Relaxed structures: BiOCl on MoSeS

In the stack, the two sheets are strained by up to about 3% to share a cell.

The stack (Bi22Cl22Mo18O22S18Se18), relaxed in r2SCAN+rVV10:
120
Lattice="8.5898 0 0 3.5581 19.0136 0 0 0 25.8458" pbc="T T F"
Se 6.746 0.351 6.999
Se 1.217 1.408 6.998
Se 4.278 2.464 6.997
Se 7.341 3.52 6.997
Se 1.812 4.58 6.998
Se 4.874 5.637 6.999
Se 7.934 6.692 7.001
Se 2.406 7.748 7.003
Se 5.466 8.802 7.005
Se 8.528 9.854 7.002
Se 2.999 10.911 6.999
Se 6.059 11.97 6.994
Se 9.119 13.029 6.992
Se 3.59 14.088 6.995
Se 6.653 15.145 6.999
Se 9.713 16.198 7.004
Se 4.186 17.253 7.004
Se 7.245 18.308 7.003
Mo 8.586 -0.001 8.694
Mo 3.056 1.056 8.692
Mo 6.117 2.114 8.691
Mo 9.179 3.171 8.692
Mo 3.653 4.224 8.691
Mo 6.715 5.279 8.692
Mo 1.185 6.337 8.695
Mo 4.245 7.393 8.699
Mo 7.305 8.45 8.702
Mo 10.367 9.507 8.701
Mo 4.838 10.564 8.695
Mo 7.9 11.617 8.686
Mo 2.371 12.673 8.683
Mo 5.431 13.732 8.686
Mo 8.491 14.788 8.694
Mo 11.553 15.844 8.699
Mo 6.025 16.9 8.702
Mo 9.084 17.958 8.7
S 6.744 0.361 10.214
S 1.211 1.413 10.21
S 4.272 2.464 10.215
S 7.338 3.519 10.22
S 1.817 4.578 10.218
S 4.879 5.629 10.215
S 7.935 6.686 10.218
S 2.403 7.745 10.224
S 5.461 8.806 10.227
S 8.525 9.862 10.227
S 2.999 10.923 10.22
S 6.065 11.977 10.205
S 9.122 13.025 10.198
S 3.588 14.076 10.206
S 6.648 15.133 10.222
S 9.712 16.196 10.229
S 4.184 17.255 10.228
S 7.243 18.316 10.224
Cl 2.046 1.029 13.541
Cl 5.491 2.765 13.533
Cl 8.921 4.492 13.529
Cl 3.777 6.222 13.53
Cl 7.228 7.953 13.529
Cl 2.084 9.673 13.526
Cl 5.527 11.396 13.544
Cl 3.845 14.875 13.544
Cl 7.289 16.593 13.527
Cl 10.74 18.31 13.536
Cl 8.98 13.137 13.557
Bi 4.602 0.169 14.911
Bi 8.05 1.899 14.913
Bi 2.91 3.627 14.913
Bi 6.358 5.355 14.911
Bi 9.806 7.085 14.909
Bi 4.662 8.812 14.909
Bi 8.109 10.538 14.912
Bi 2.966 12.267 14.915
Bi 6.413 14.001 14.914
Bi 9.86 15.729 14.911
Bi 4.715 17.454 14.91
O 0.31 0.171 16.184
O 6.329 1.035 16.182
O 3.758 1.899 16.183
O 1.187 2.764 16.182
O 7.205 3.627 16.184
O 4.633 4.491 16.182
O 2.062 5.355 16.182
O 8.08 6.22 16.181
O 5.508 7.084 16.183
O 2.936 7.948 16.181
O 8.956 8.813 16.185
O 6.384 9.676 16.182
O 3.811 10.541 16.184
O 9.832 11.404 16.182
O 7.26 12.269 16.185
O 4.688 13.133 16.182
O 10.708 13.998 16.186
O 8.135 14.863 16.182
O 5.566 15.727 16.184
O 11.583 16.591 16.183
O 9.011 17.454 16.183
O 6.442 18.319 16.184
Bi 3.785 6.22 17.45
Bi 8.984 13.134 17.45
Bi 2.034 1.034 17.451
Bi 5.48 2.762 17.451
Bi 8.928 4.492 17.451
Bi 7.232 7.948 17.45
Bi 2.09 9.676 17.451
Bi 5.537 11.406 17.45
Bi 3.84 14.861 17.451
Bi 7.288 16.591 17.451
Bi 10.735 18.319 17.45
Cl 4.606 0.172 18.844
Cl 8.053 1.899 18.845
Cl 2.909 3.625 18.844
Cl 6.356 5.354 18.846
Cl 9.803 7.083 18.844
Cl 4.662 8.813 18.844
Cl 8.108 10.539 18.844
Cl 2.966 12.271 18.844
Cl 6.411 13.997 18.844
Cl 9.861 15.726 18.845
Cl 4.715 17.455 18.846
